Relaxed structures: amorphous SiO2/HfO2 with an oxide layer of 75% La and 25% Ce

Each slab has the added oxide between SiO2 below and HfO2 above. Learned potentials melted, quenched and relaxed it. DFT then relaxed only its middle, for up to 12 steps.

A slab (Ce2Hf24La6O109Si24), relaxed in r2SCAN:
165
Lattice="10.5 0 0 0 10.5 0 0 0 30" pbc="T T F"
O 2.996 5.014 5.272
O 5.246 6.572 5.612
O 5.366 3.873 5.673
Si 4.455 5.193 5.975
O 0.257 4.085 6.236
O 7.318 8.254 6.207
Si 1.819 4.564 6.339
O 7.016 1.911 6.412
O 10.146 8.079 6.561
Si 5.887 7.631 6.697
O 3.101 0.407 6.793
Si 5.922 2.995 6.933
O 2.465 3.141 6.861
O 1.563 6.036 7.003
Si 8.675 8.676 7.045
O 4.772 8.794 6.95
O 8.685 10.321 7.094
Si 8.118 1.306 7.445
Si 0.922 7.451 7.442
O 2.119 8.527 7.379
Si 3.167 1.871 7.541
Si 3.418 9.474 7.526
O 9.255 2.443 7.557
O 4.248 5.209 7.633
O 4.739 2.2 7.689
Si 10.026 3.853 7.69
O 6.521 4.073 8.024
O 9.201 5.213 8.09
O 6.17 6.789 8.071
Si 5.619 5.339 8.543
O 8.483 7.932 8.471
O 0.644 3.569 8.844
O 7.323 1.287 8.86
O 0.328 7.123 8.935
O 2.486 1.594 8.996
Si 9.276 6.598 8.989
O 3.622 9.763 9.129
O 5.372 5.241 10.136
Si 7.913 1.644 10.329
O 8.925 2.966 10.3
Si 0.05 3.435 10.39
Si 2.637 2.044 10.514
O 8.55 6.459 10.463
O 3.685 3.289 10.606
O 6.775 8.595 10.762
O 6.422 1.758 10.995
O 1.15 2.419 11.027
La 4.683 9.418 10.982
Si 4.582 4.43 11.314
O 8.752 0.713 11.369
O 0.037 4.696 11.368
Si 7.766 7.59 11.471
O 3.147 0.893 11.566
O 3.398 7.993 12.098
O 3.644 5.383 12.178
O 5.707 3.767 12.342
O 8.988 8.354 12.266
Si 6.146 2.199 12.526
O 7.066 6.651 12.603
La 8.336 4.712 12.711
Si 9.044 1.291 12.904
O 10.08 2.453 13.099
Si 3.288 6.752 13.061
O 5.081 1.225 13.202
Si 3.405 1.266 13.196
O 7.588 2.111 13.252
O 2.912 2.761 13.373
Ce 1.242 4.166 13.377
O 9.336 0.001 13.829
O 1.929 6.285 13.807
Si 9.094 8.868 13.788
O 2.937 0.169 14.215
O 10.03 4.769 14.281
O 4.252 6.886 14.38
O 10.273 8.06 14.535
O 7.76 8.736 14.693
O 7.421 4.979 14.845
La 6.39 6.899 15.164
O 2.16 4.286 15.589
Si 0.358 7.91 16.048
O 1.979 8.248 16.017
O 8.118 1.903 16.12
Ce 2.933 6.275 16.205
La 8.86 3.91 16.255
La 3.198 10.422 16.459
La 7.924 10.37 16.544
O 0.262 6.383 16.672
O 4.906 5.8 16.816
O 5.385 9.368 16.792
O 3.231 2.227 16.913
O 0.59 2.55 16.914
Si 2.052 3.294 16.869
O 10.169 9.086 16.93
O 1.93 4.408 18.14
O 1.443 0.312 18.547
O 6.863 3.897 18.469
O 6.708 7.408 18.499
O 6.7 0.524 18.58
O 4.196 0.43 18.721
O 9.359 0.419 18.659
O 9.67 3.979 18.666
O 1.469 7.534 18.676
O 4.127 7.466 18.668
O 4.376 3.931 18.837
O 9.438 7.42 18.824
Hf 5.457 9.128 18.817
Hf 0.153 2.001 18.852
Hf 5.475 5.71 18.852
Hf 0.261 5.839 18.883
Hf 5.506 2.226 19.045
Hf 0.187 9.158 19.012
O 1.697 2.325 20.095
Hf 8.136 3.973 20.134
Hf 2.812 0.437 20.184
Hf 8.009 0.449 20.219
Hf 2.891 4.027 20.168
Hf 8.001 7.412 20.186
Hf 2.821 7.498 20.219
O 6.92 9.19 20.317
O 1.658 5.663 20.364
O 6.924 5.655 20.356
O 6.9 2.244 20.469
O 1.658 9.236 20.501
O 9.44 2.182 20.576
O 9.457 5.661 20.615
O 4.208 5.754 20.605
O 4.188 9.204 20.612
O 9.426 9.264 20.647
O 4.191 2.169 20.652
O 3.038 0.471 22.307
O 8.289 0.472 22.296
O 8.29 3.949 22.297
O 3.039 3.95 22.305
O 3.051 7.46 22.302
O 8.302 7.46 22.293
O 0.319 0.462 22.503
O 5.567 0.462 22.502
O 0.319 3.955 22.503
O 5.568 3.955 22.502
O 0.329 7.458 22.493
O 5.578 7.459 22.49
Hf 4.451 2.209 22.793
Hf 9.702 2.208 22.786
Hf 4.463 5.708 22.784
Hf 9.715 5.707 22.779
Hf 4.462 9.21 22.786
Hf 9.715 9.209 22.778
Hf 1.792 0.46 23.894
Hf 7.046 0.461 23.885
Hf 1.794 3.955 23.893
Hf 7.046 3.955 23.886
Hf 1.8 7.457 23.887
Hf 7.052 7.458 23.878
O 8.347 5.707 24.248
O 8.347 9.212 24.247
O 0.645 2.208 24.316
O 3.088 2.211 24.274
O 5.897 2.21 24.314
O 8.339 2.21 24.265
O 0.656 5.711 24.31
O 3.097 5.707 24.257
O 5.907 5.713 24.306
O 0.655 9.205 24.309
O 3.096 9.211 24.258
O 5.908 9.206 24.308

A slab (Ce2Hf24La6O109Si24), relaxed in r2SCAN:
165
Lattice="10.5 0 0 0 10.5 0 0 0 30" pbc="T T F"
O 10.183 8.895 5.381
O 0.717 1.18 5.604
O 10.373 3.712 5.73
O 9.416 6.224 5.652
O 7.665 4.291 6.001
O 4.187 0.811 6.099
O 5.076 3.48 6.144
Si 9.2 7.764 6.147
Si 0.645 10.102 6.076
O 7.568 8.087 6.2
O 2.205 9.547 6.232
O 2.51 2.918 6.281
Si 9.216 4.729 6.306
Si 0.905 2.618 6.407
O 4.89 8.663 6.554
Si 3.995 2.358 6.673
Si 6.223 4.49 6.749
O 5.842 6.102 6.711
Si 3.746 9.859 6.772
Si 6.169 7.696 7.009
O 10.27 10.38 7.409
O 9.73 7.758 7.682
O 9.373 4.705 7.936
O 0.59 2.769 8.027
O 4.166 2.169 8.293
O 6.368 3.982 8.277
Si 9.988 9.17 8.423
O 3.679 10.112 8.392
O 6.127 0.39 8.574
O 6.428 7.874 8.633
Si 10.389 3.931 8.948
O 0.977 9.071 9.043
Si 4.596 0.791 9.055
O 8.571 9.499 9.1
Si 6.917 9.431 9.194
O 0.956 4.995 9.533
Si 6.043 4.055 9.827
O 9.624 3.162 10.142
O 4.531 3.799 10.19
O 2.051 7.277 10.448
O 6.955 2.852 10.465
O 4.511 0.971 10.64
O 6.452 5.43 10.595
Si 1.53 8.807 10.65
Si 1.531 5.789 10.818
O 6.606 9.462 10.769
O 2.336 10.169 10.851
O 2.491 2.357 10.98
Si 8.407 3.071 11.163
Si 3.483 3.577 11.384
O 2.802 5.048 11.466
Si 2.997 0.908 11.655
O 8.347 4.506 12.01
O 0.371 5.751 11.966
Si 6.986 5.489 12.124
Ce 6.37 0.436 12.245
O 0.927 8.658 12.234
O 8.42 1.886 12.252
O 6.958 7.042 12.564
O 4.09 0.171 12.728
O 4.098 3.191 12.819
O 1.976 1.254 13.092
O 6.253 4.726 13.339
Si 0.64 5.417 13.538
O 1.582 4.06 13.644
Si 1.309 8.364 13.819
O 6.381 9.311 13.765
O 6.1 1.462 14.046
Si 1.445 2.453 14.049
O 1.635 6.674 14.035
Si 6.514 7.735 13.99
La 8.012 3.156 14.211
O 9.833 5.223 14.445
O 2.641 9.065 14.489
O 10.436 2.289 14.61
La 4.284 4.672 14.569
Ce 3.959 0.643 14.749
O 5.176 7.229 14.898
O 0.124 8.58 14.881
O 7.585 7.192 15.082
O 2.482 2.382 15.344
O 5.943 3.623 15.83
La 9.668 6.986 16.22
O 8.276 2.741 16.587
La 3.195 7.984 16.589
O 4.063 10.315 16.653
La 0.316 3.052 16.813
Hf 6.37 7.061 16.832
Si 7.048 3.737 16.975
O 0.777 5.308 17.033
O 7.67 5.3 17.027
O 4.508 5.879 16.976
O 7.852 8.241 17.344
O 5.269 8.494 18.055
La 8.066 10.394 18.164
O 10.113 1.406 18.546
O 6.538 3.651 18.509
O 2.508 9.198 18.596
O 10.057 9.211 18.607
O 6.025 0.99 18.683
O 2.637 4.051 18.667
O 2.662 1.255 18.776
O 9.682 4.018 18.781
O 2.63 6.622 18.759
Hf 4.318 10.436 18.791
Hf 4.258 5.319 18.941
O 6.243 6.285 18.919
O 9.658 6.536 18.864
Hf 0.935 5.295 19.096
Hf 0.999 10.491 19.222
Hf 8.033 5.222 19.271
O 7.775 8.993 20.082
Hf 6.233 2.395 20.23
O 4.588 3.753 20.244
Hf 6.104 7.885 20.23
Hf 9.692 2.594 20.293
Hf 2.77 2.678 20.251
Hf 2.653 7.949 20.328
Hf 9.632 8.009 20.258
O 4.441 9.108 20.396
O 0.972 3.77 20.503
O 8.022 1.275 20.601
O 7.919 3.782 20.626
O 4.432 1.268 20.7
O 4.355 6.53 20.677
O 0.958 6.58 20.726
O 0.954 9.102 20.701
O 0.924 1.28 20.786
O 7.958 6.58 20.788
O 2.691 2.434 22.39
O 6.19 2.431 22.391
O 9.697 2.436 22.392
O 2.689 7.684 22.389
O 6.194 7.68 22.386
O 9.701 7.686 22.39
O 2.687 5.156 22.587
O 6.19 5.154 22.583
O 9.691 5.157 22.583
O 2.692 10.407 22.59
O 6.191 10.404 22.584
O 9.693 10.407 22.589
Hf 0.942 1.022 22.876
Hf 4.44 1.02 22.875
Hf 7.94 1.018 22.876
Hf 0.94 6.273 22.873
Hf 4.438 6.268 22.869
Hf 7.939 6.269 22.871
Hf 2.687 3.683 23.976
Hf 6.188 3.682 23.975
Hf 9.69 3.685 23.976
Hf 2.691 8.932 23.975
Hf 6.191 8.93 23.973
Hf 9.694 8.934 23.977
O 0.941 2.392 24.349
O 4.439 2.387 24.348
O 7.936 2.387 24.347
O 0.941 7.64 24.349
O 4.442 7.635 24.342
O 7.941 7.637 24.342
O 0.937 4.834 24.402
O 4.439 4.828 24.397
O 7.939 4.83 24.398
O 0.943 10.082 24.405
O 4.443 10.077 24.4
O 7.939 10.079 24.401

A slab (Ce2Hf24La6O109Si24), relaxed in r2SCAN:
165
Lattice="10.5 0 0 0 10.5 0 0 0 29" pbc="T T F"
O 1.71 0.561 5.024
O 2.025 3.406 5.151
O 2.77 6.049 5.413
O 9.518 6.581 5.403
O 8.828 3.955 5.462
O 4.935 7.755 5.527
O 2.35 8.626 5.531
O 10.242 9.147 5.497
Si 1.447 2 5.744
O 10.325 1.927 5.867
Si 1.227 9.735 5.867
O 7.623 1.511 5.972
Si 3.375 7.465 5.982
Si 2.111 4.739 6.127
O 7.717 8.217 6.078
Si 8.882 2.516 6.239
Si 9.522 5.212 6.246
Si 9.323 7.994 6.186
Si 6.15 8.318 6.498
O 0.576 4.932 6.626
O 5.924 9.937 6.59
Si 6.875 0.625 7.138
O 2.175 1.933 7.202
O 3.033 4.495 7.423
O 1.116 10.161 7.456
O 8.635 5.38 7.614
O 3.365 7.484 7.607
O 9.944 7.774 7.692
O 8.842 2.826 7.837
O 5.944 7.46 7.878
O 8.086 10.448 7.983
O 5.98 1.523 8.13
Si 1.67 0.915 8.354
Si 8.258 4.146 8.589
Si 4.543 7.228 8.697
O 6.67 3.954 8.812
O 0.102 1.267 8.865
Si 3.435 4.526 8.964
Si 9.286 0.338 9.137
Si 5.751 2.665 9.233
O 4.463 5.731 9.249
Si 10.117 7.922 9.267
O 4.23 3.18 9.354
O 2.575 0.843 9.667
O 1.077 7.308 9.666
O 9.885 9.437 9.697
O 2.103 4.798 9.847
O 8.992 7.026 10.02
O 4.459 8.247 9.95
O 8.868 4.381 10.067
O 8.437 0.993 10.354
Si 1.564 6.11 10.636
O 6.504 9.679 10.593
O 6.088 1.955 10.677
Si 9.165 5.712 10.918
Si 7.049 0.633 11.084
Si 5.485 8.519 11.189
Si 2.251 0.928 11.309
O 0.212 5.639 11.449
O 6.143 7.048 11.527
O 0.806 1.67 11.62
O 2.687 6.582 11.692
O 2.254 9.975 11.948
O 3.224 1.956 12.152
O 8.323 5.884 12.284
O 4.981 9.084 12.612
O 7.04 0.676 12.69
Si 6.928 6.607 12.895
La 5.266 2.583 13.235
Si 2.442 6.372 13.298
Ce 1.065 2.671 13.421
O 9.851 3.841 13.462
O 1.998 4.824 13.543
O 7.395 7.979 13.617
O 1.149 7.327 13.692
O 6.306 5.409 13.802
La 2.962 9.391 13.988
Ce 10.11 5.797 14.084
Hf 6.438 9.746 14.12
O 3.576 6.834 14.314
O 4.93 0.551 14.459
O 1.908 1.018 14.81
O 7.069 2.805 14.886
O 4.194 3.332 15.126
O 8.396 6.155 15.412
O 10.143 1.86 15.498
O 7.781 10.32 15.539
Hf 7.063 4.657 15.661
O 5.686 8.498 15.707
O 0.679 4.95 15.787
Si 0.932 1.094 16.136
La 3.095 5.12 16.11
Hf 8.156 1.719 16.269
O 3.258 9.821 16.403
La 4.204 1.471 16.53
O 8.582 3.797 16.801
La 7.756 8.155 16.783
O 0.471 10.158 16.754
O 5.924 5.233 17.19
O 1.765 1.944 17.271
Hf 4.399 8.557 17.262
O 6.477 1.858 17.446
O 3.113 7.046 17.442
Hf 10.26 4.756 17.539
O 9.356 6.448 17.88
O 9.115 1.21 18.062
O 1.803 5.021 18.218
O 5.563 10.04 18.165
O 6.046 7.537 18.594
O 4.273 3.025 18.693
Hf 10.416 10.117 18.652
O 8.774 8.96 18.851
O 10.271 3.574 19.155
Hf 5.995 5.533 19.191
O 0.809 8.369 19.202
Hf 2.356 6.882 19.343
Hf 5.81 1.929 19.359
La 2.095 2.96 19.491
O 3.705 8.505 19.465
O 7.135 3.51 19.594
Hf 8.859 2.337 19.711
Hf 9.489 7.248 19.697
Hf 5.414 9.218 19.939
O 4.127 5.826 20.038
O 0.388 0.945 20.074
O 7.689 6.159 20.129
O 4.413 0.582 20.198
O 7.44 0.817 20.181
O 0.573 6.074 20.196
O 2.308 2.115 21.776
O 5.808 2.122 21.782
O 9.302 2.119 21.77
O 2.316 7.364 21.772
O 5.823 7.37 21.776
O 9.307 7.365 21.767
O 2.313 4.836 21.972
O 5.812 4.843 21.979
O 9.312 4.837 21.968
O 2.315 10.088 21.964
O 5.813 10.092 21.971
O 9.309 10.091 21.96
Hf 0.56 0.704 22.249
Hf 4.063 0.707 22.262
Hf 7.561 0.711 22.256
Hf 0.562 5.95 22.253
Hf 4.063 5.955 22.261
Hf 7.565 5.958 22.258
Hf 2.308 3.365 23.364
Hf 5.81 3.372 23.368
Hf 9.308 3.366 23.36
Hf 2.314 8.617 23.354
Hf 5.818 8.62 23.36
Hf 9.313 8.619 23.35
O 0.553 2.07 23.725
O 4.056 2.073 23.738
O 7.561 2.077 23.734
O 0.562 7.322 23.72
O 4.068 7.323 23.73
O 7.572 7.326 23.733
O 0.56 4.513 23.788
O 4.057 4.516 23.792
O 7.562 4.521 23.789
O 0.564 9.764 23.775
O 4.063 9.764 23.784
O 7.566 9.77 23.782

A slab (Ce2Hf24La6O109Si24), relaxed in r2SCAN:
165
Lattice="10.5 0 0 0 10.5 0 0 0 30" pbc="T T F"
O 8.546 9.016 5.332
O 9.991 1.163 5.529
O 8.214 6.169 5.562
O 1.482 3.083 5.957
O 9.409 3.753 5.974
Si 7.879 7.685 6.095
Si 9.007 10.452 6.083
O 6.736 4.058 6.158
O 2.165 5.665 6.241
O 7.59 0.715 6.3
Si 10.462 2.546 6.318
O 6.249 7.796 6.251
Si 8.198 4.75 6.404
O 3.49 7.952 6.544
O 4.088 3.887 6.578
Si 2.477 4.132 6.725
O 5.176 10.099 6.767
Si 4.969 8.501 6.989
Si 2.273 7.023 7.139
Si 5.566 3.624 7.206
O 0.841 7.789 7.188
Si 6.334 0.602 7.319
O 9.816 9.944 7.409
O 5.664 2.043 7.519
O 8.616 7.689 7.533
O 10.492 2.224 7.901
Si 10.016 8.405 7.909
O 8.33 4.993 8.021
O 2.137 4.033 8.31
O 5.89 4.426 8.605
O 4.992 8.235 8.578
O 6.987 0.029 8.684
O 2.608 6.528 8.664
Si 0.116 1.509 9.32
Si 7.31 4.896 9.285
O 1.178 0.323 9.439
Si 3.669 7.614 9.441
O 10.479 8.445 9.47
O 2.712 8.908 9.548
O 9.226 0.917 9.89
Si 1.976 3.751 9.914
Si 7.827 0.143 10.044
O 7.135 6.368 9.977
Si 1.25 9.345 10.079
O 0.654 2.734 10.228
O 7.726 3.645 10.215
O 3.271 2.894 10.425
O 7.871 9.107 10.574
O 1.511 4.989 10.797
O 4.066 7.049 10.893
O 7.037 1.165 11.097
Si 7.615 7.503 11.102
Si 7.062 2.823 11.47
O 1.186 9.091 11.65
O 5.522 3.22 11.729
O 8.829 6.771 11.821
Si 3.988 2.589 11.885
La 0.582 6.654 12.062
O 6.514 7.844 12.229
O 4.225 1.012 12.282
Si 4.077 7.255 12.548
O 1.26 1.185 12.749
La 10.481 3.054 12.708
O 7.973 3.264 12.702
Ce 6.22 9.982 12.843
O 4.295 8.857 12.853
O 3.112 3.359 12.982
O 2.574 7.071 13.186
Ce 2.441 10.249 13.308
O 8.371 10.354 13.287
O 4.867 6.1 13.351
O 0.62 4.916 13.678
La 7.045 5.321 13.958
La 2.912 4.987 14.481
Si 9.235 0.305 14.568
O 9.559 1.881 14.675
O 0.157 9.999 14.805
O 5.995 10.288 14.875
O 8.431 6.613 14.998
O 4.704 4.012 15.467
O 2.546 10.239 15.491
O 7.271 3.611 15.786
O 8.431 10.255 15.912
Si 1.097 10.268 16.19
Si 6.808 10.327 16.288
Si 5.866 3.993 16.552
La 8.882 7.707 16.747
La 9.299 3.042 16.791
O 0.796 1.213 16.943
O 6.606 1.241 17.023
O 6.25 5.532 17.006
O 6.622 8.928 17.093
O 0.655 9.056 17.182
O 0.212 4.779 17.26
O 5.399 3.396 18.05
O 2.294 3.515 18.841
O 7.707 3.574 18.813
O 10.295 7.095 18.773
Hf 1.335 1.615 18.901
O 2.31 6.959 18.91
O 7.679 7.018 18.852
O 5.126 7.061 18.94
O 2.501 10.38 18.865
Hf 6.373 1.668 18.977
Hf 1.026 5.319 18.961
Hf 6.308 5.365 18.993
O 7.727 10.418 18.972
O 5.2 10.478 18.956
Hf 6.265 8.749 19.179
Hf 1.054 8.754 19.238
O 10.189 2.729 19.264
O 0.075 0.155 19.523
O 4.797 5.058 20.341
O 4.845 1.944 20.377
Hf 3.527 3.507 20.447
Hf 8.827 3.56 20.445
O 10.096 5.181 20.42
Hf 8.977 6.937 20.413
Hf 3.69 6.969 20.395
Hf 3.769 10.488 20.411
Hf 8.897 10.321 20.508
O 10.084 8.608 20.723
O 4.816 8.74 20.708
O 2.28 1.707 20.85
O 7.769 1.726 20.83
O 2.301 5.229 20.9
O 7.547 5.261 20.852
O 2.325 8.715 20.886
O 7.55 8.677 20.889
O 3.465 6.967 22.55
O 3.464 10.464 22.55
O 3.463 3.468 22.551
O 8.713 3.469 22.558
O 8.716 6.965 22.557
O 8.717 10.466 22.558
O 0.935 3.471 22.747
O 6.188 3.472 22.75
O 0.938 6.97 22.748
O 0.937 10.471 22.749
O 6.189 10.473 22.749
O 6.189 6.972 22.751
Hf 2.051 1.722 23.034
Hf 7.303 1.722 23.041
Hf 2.052 5.221 23.035
Hf 7.304 5.222 23.043
Hf 2.053 8.721 23.035
Hf 7.304 8.722 23.042
Hf 4.716 3.471 24.136
Hf 9.969 3.47 24.141
Hf 4.716 6.971 24.136
Hf 9.968 6.97 24.14
Hf 4.716 10.47 24.135
Hf 9.969 10.47 24.142
O 3.421 1.719 24.505
O 8.673 1.722 24.514
O 3.423 5.222 24.506
O 8.674 5.222 24.517
O 3.423 8.719 24.508
O 8.675 8.718 24.515
O 0.614 1.722 24.562
O 5.862 1.721 24.563
O 0.616 5.22 24.561
O 5.863 5.22 24.563
O 0.615 8.722 24.561
O 5.863 8.723 24.562

A slab (Ce2Hf24La6O109Si24), relaxed in r2SCAN:
165
Lattice="10.5 0 0 0 10.5 0 0 0 29" pbc="T T F"
O 1.194 2.421 5.065
O 9.444 0.815 5.424
O 1.853 4.984 5.447
O 3.773 2.955 5.49
O 1.628 7.661 5.542
O 5.391 8.342 5.699
O 7.312 9.922 5.723
O 5.031 0.62 5.839
Si 2.246 3.444 5.782
O 3.962 6.274 5.769
O 1.341 10.381 5.843
Si 0.433 1.247 5.886
O 9.752 8.802 6.013
Si 2.404 6.354 6.137
O 6.418 5.698 6.27
Si 0.856 8.887 6.281
Si 5.823 9.786 6.312
Si 8.786 10.09 6.276
Si 4.861 2.137 6.397
O 6.269 3.005 6.409
Si 5.295 6.881 6.412
Si 6.443 4.4 7.262
O 0.125 1.775 7.39
O 2.088 3.343 7.381
O 2.34 6.485 7.766
O 4.353 1.982 7.948
O 1.108 8.76 7.878
O 5.719 9.681 7.941
O 8.699 10.322 7.891
O 5.27 7.155 8.014
O 5.158 4.375 8.257
O 7.704 4.504 8.293
Si 0.986 2.712 8.37
Si 1.553 7.498 8.78
Si 5.941 8.342 8.87
O 0.121 3.906 9.017
Si 4.711 3.047 9.088
O 7.52 8.246 9.147
O 0.34 6.603 9.341
Si 8.413 9.612 9.309
O 1.522 1.914 9.646
O 5.768 2.081 9.949
Si 7.819 4.254 9.932
O 3.16 10.407 9.866
O 2.524 7.889 10.037
Si 0.072 5.172 10.051
O 9.748 9.159 10.066
O 7.575 0.15 10.22
O 8.328 2.688 10.155
O 3.699 3.477 10.235
O 5.09 8.569 10.229
O 9.001 5.221 10.535
Si 3.588 9.025 10.583
Si 2.144 0.869 10.677
Si 7.183 1.643 10.654
O 6.489 4.392 10.814
O 0.88 0.104 11.354
O 0.985 5.006 11.374
Si 10.311 9.406 11.582
O 2.917 1.571 11.923
O 4.287 5.714 11.903
Ce 4.898 3.298 12.037
O 0.418 8.005 12.141
O 6.867 1.758 12.235
O 6.866 6.778 12.214
O 3.343 9.192 12.181
O 9.074 9.68 12.573
La 2.4 6.837 12.724
Si 5.56 6.11 12.823
La 0.903 3.202 12.912
La 8.824 7.082 13.065
O 5.82 4.684 13.626
Hf 3.406 0.283 13.688
O 1.351 0.987 13.869
O 2.47 4.54 13.922
O 4.906 7.218 13.867
O 4.442 2.017 13.997
La 7.686 0.333 14.113
O 9.827 5.22 14.106
O 5.324 9.881 14.051
Si 5.594 8.429 14.735
O 7.268 8.316 14.755
O 10.085 2.546 14.871
Si 0.383 1.077 15.205
O 2.29 6.805 15.18
O 2.876 9.594 15.224
O 9.702 0.018 15.416
Si 2.39 5.206 15.421
La 5.55 3.419 15.662
Hf 9.597 4.353 15.833
O 7.013 1.452 16.068
O 7.604 4.493 16.073
O 1.129 4.593 16.247
O 1.523 1.314 16.311
O 5.124 8.252 16.267
O 3.597 4.772 16.44
Ce 2.884 8.413 16.955
La 7.678 7.961 17.188
O 9.313 5.842 17.461
O 8.842 2.953 17.833
Hf 7.436 1.364 18.003
O 6.247 3.101 18.017
O 6.431 6.227 17.98
O 1.165 9.735 17.969
Hf 2.112 1.091 18.147
O 1.596 6.411 18.118
O 6.764 9.928 18.064
O 0.963 2.906 18.165
Hf 2.264 4.477 18.204
O 3.786 10.425 18.205
Hf 7.735 4.67 18.268
O 3.482 2.614 18.431
O 4.099 7.982 18.88
O 9.273 8.143 18.911
O 9.095 0.886 19.232
Hf 10.496 6.423 19.345
O 3.915 4.903 19.383
Hf 5.266 9.735 19.386
Hf 10.106 2.829 19.536
Hf 5.197 6.474 19.541
Hf 10.396 9.699 19.511
Hf 5 3.115 19.586
O 9.134 4.678 19.739
O 6.059 1.216 19.833
O 1.117 1.073 19.985
O 1.146 4.622 19.986
O 6.402 4.633 20.03
O 1.014 8.089 20.114
O 6.373 8.111 20.052
O 5.156 2.874 21.647
O 10.406 2.876 21.645
O 5.155 6.377 21.646
O 10.405 6.378 21.644
O 5.155 9.875 21.645
O 10.405 9.878 21.644
O 2.434 2.869 21.842
O 7.684 2.87 21.842
O 2.434 6.367 21.841
O 7.684 6.368 21.843
O 2.434 9.869 21.841
O 7.684 9.869 21.841
Hf 1.32 1.119 22.13
Hf 6.571 1.118 22.129
Hf 1.321 4.619 22.13
Hf 6.571 4.62 22.131
Hf 1.321 8.119 22.128
Hf 6.571 8.119 22.13
Hf 3.907 2.868 23.232
Hf 9.158 2.869 23.231
Hf 3.906 6.368 23.231
Hf 9.157 6.369 23.23
Hf 3.907 9.867 23.229
Hf 9.157 9.869 23.23
O 5.202 1.12 23.602
O 10.453 1.124 23.603
O 5.202 4.623 23.602
O 10.453 4.624 23.6
O 5.202 8.123 23.603
O 10.453 8.124 23.6
O 2.762 1.118 23.656
O 8.012 1.119 23.654
O 2.761 4.617 23.656
O 8.012 4.619 23.658
O 2.761 8.117 23.654
O 8.012 8.119 23.655

A slab (Ce2Hf24La6O109Si24), relaxed in r2SCAN:
165
Lattice="10.5 0 0 0 10.5 0 0 0 30" pbc="T T F"
O 4.05 3.231 5.426
O 6.595 4.036 5.499
O 1.349 4.02 5.679
O 7.47 6.649 5.689
O 6.12 1.372 5.836
O 5.039 7.69 5.844
O 3.249 5.728 5.909
Si 5.555 2.891 6.011
O 6.96 9.418 6.046
O 9.084 4.483 6.098
Si 2.902 4.169 6.159
Si 7.578 5.099 6.263
Si 6.583 7.89 6.326
O 8.576 0.774 6.518
Si 0.034 3.964 6.663
Si 3.808 7.034 6.673
Si 7.029 0.372 6.772
O 2.605 8.134 6.783
O 0.534 10.145 7.015
O 0.008 2.388 7.051
Si 9.966 0.881 7.328
O 5.448 2.96 7.617
Si 1.488 8.949 7.669
O 2.979 3.756 7.75
O 6.995 5.216 7.799
O 0.316 5.029 7.855
O 4.504 6.445 8.047
O 6.71 7.757 7.95
O 0.514 7.755 8.225
O 6.599 0.377 8.396
Si 6.077 6.374 8.517
Si 4.164 3.02 8.574
O 2.411 9.719 8.754
O 9.461 0.794 8.857
Si 0.559 6.25 8.866
O 3.743 1.508 8.983
Si 7.875 0.902 9.458
Si 3.312 0.138 9.733
O 9.676 6.264 9.723
O 1.833 6.137 9.83
O 7.86 2.45 9.971
O 4.496 3.674 10.018
O 6.27 6.189 10.087
O 4.652 9.842 10.203
O 7.448 0.144 10.832
O 2.363 0.34 11.057
Si 9.461 5.839 11.245
O 6.581 8.563 11.221
O 9.088 4.282 11.342
Si 5.86 10.162 11.281
Si 5.018 3.065 11.44
Si 7.919 3.163 11.433
Si 1.885 6.593 11.399
Si 6.636 6.987 11.436
O 5.32 1.446 11.495
O 2.257 8.201 11.506
O 6.458 3.8 11.724
O 8.246 6.753 11.852
O 0.38 6.171 12.005
O 3.079 5.827 12.108
Si 1.739 9.704 12.077
O 0.151 9.635 12.155
O 5.686 6.607 12.649
O 3.971 3.217 12.681
O 8.29 2.224 12.761
O 5.433 9.93 12.874
La 8.661 9.131 13.072
Ce 4.096 7.847 13.355
O 2.555 9.9 13.487
La 4.369 1.274 13.906
O 8.263 4.492 13.983
O 2.146 7.105 14.041
La 2.542 4.731 14.132
Si 7.946 2.869 14.249
O 6.397 2.609 14.639
O 9.376 7.109 14.552
O 6.989 8.403 14.691
Si 9.226 5.529 14.811
O 4.436 5.987 14.93
O 9.983 9.889 14.981
O 0.182 4.816 15.069
O 8.852 2.35 15.521
La 1.215 8.308 15.621
O 3.863 8.482 15.623
O 3.636 3.021 15.651
Si 4.149 7.006 16.239
La 5.542 4.227 16.262
O 8.52 5.402 16.305
Ce 7.635 7.698 16.372
Hf 9.822 0.535 16.556
O 2.717 6.385 16.738
O 0.53 2.216 16.774
Hf 10.032 3.905 16.876
O 8.086 9.836 16.916
O 5.574 6.807 17.015
O 1.027 10.15 17.317
La 2.528 2.504 18.01
O 0.907 4.619 18.105
O 6.159 3.702 18.359
O 3.57 0.47 18.511
O 8.951 3.818 18.542
O 3.686 4.478 18.477
O 1.005 7.701 18.491
O 9.091 0.911 18.635
O 8.622 7.886 18.564
O 6.423 0.836 18.745
O 3.602 7.773 18.73
Hf 2.341 6.051 18.825
Hf 2.328 9.379 18.896
Hf 7.755 9.723 18.955
Hf 7.478 2.479 19.199
O 0.867 2.5 19.885
O 6.099 9.17 19.912
Hf 10.043 7.598 20.049
Hf 4.835 0.747 20.132
Hf 4.981 4.251 20.099
Hf 10.2 4.304 20.137
O 6.041 5.949 20.087
Hf 4.976 7.552 20.226
O 0.889 9.697 20.2
Hf 10.322 0.887 20.281
O 0.896 5.946 20.297
O 3.665 2.423 20.453
O 3.523 5.942 20.617
O 8.948 5.948 20.6
O 8.885 9.549 20.614
O 3.587 9.551 20.649
O 8.902 2.501 20.714
O 6.167 2.557 20.652
O 4.759 0.738 22.278
O 10.008 0.739 22.271
O 4.757 4.234 22.278
O 10.006 4.236 22.273
O 4.754 7.733 22.272
O 10.004 7.734 22.267
O 2.229 0.738 22.472
O 7.476 0.734 22.468
O 2.226 4.235 22.472
O 7.475 4.233 22.471
O 2.223 7.736 22.461
O 7.474 7.734 22.461
Hf 8.59 5.985 22.75
Hf 8.59 9.484 22.748
Hf 3.343 2.487 22.762
Hf 8.592 2.484 22.755
Hf 3.34 5.987 22.756
Hf 3.34 9.484 22.753
Hf 0.754 0.734 23.859
Hf 6.005 0.732 23.863
Hf 0.751 4.235 23.861
Hf 6.004 4.234 23.863
Hf 0.751 7.735 23.853
Hf 6.003 7.732 23.856
O 4.706 2.488 24.242
O 9.955 2.487 24.233
O 4.705 5.988 24.233
O 9.953 5.99 24.229
O 4.706 9.483 24.228
O 9.955 9.486 24.223
O 1.897 2.486 24.286
O 7.149 2.482 24.282
O 1.896 5.988 24.28
O 7.148 5.986 24.278
O 1.898 9.482 24.278
O 7.15 9.48 24.278
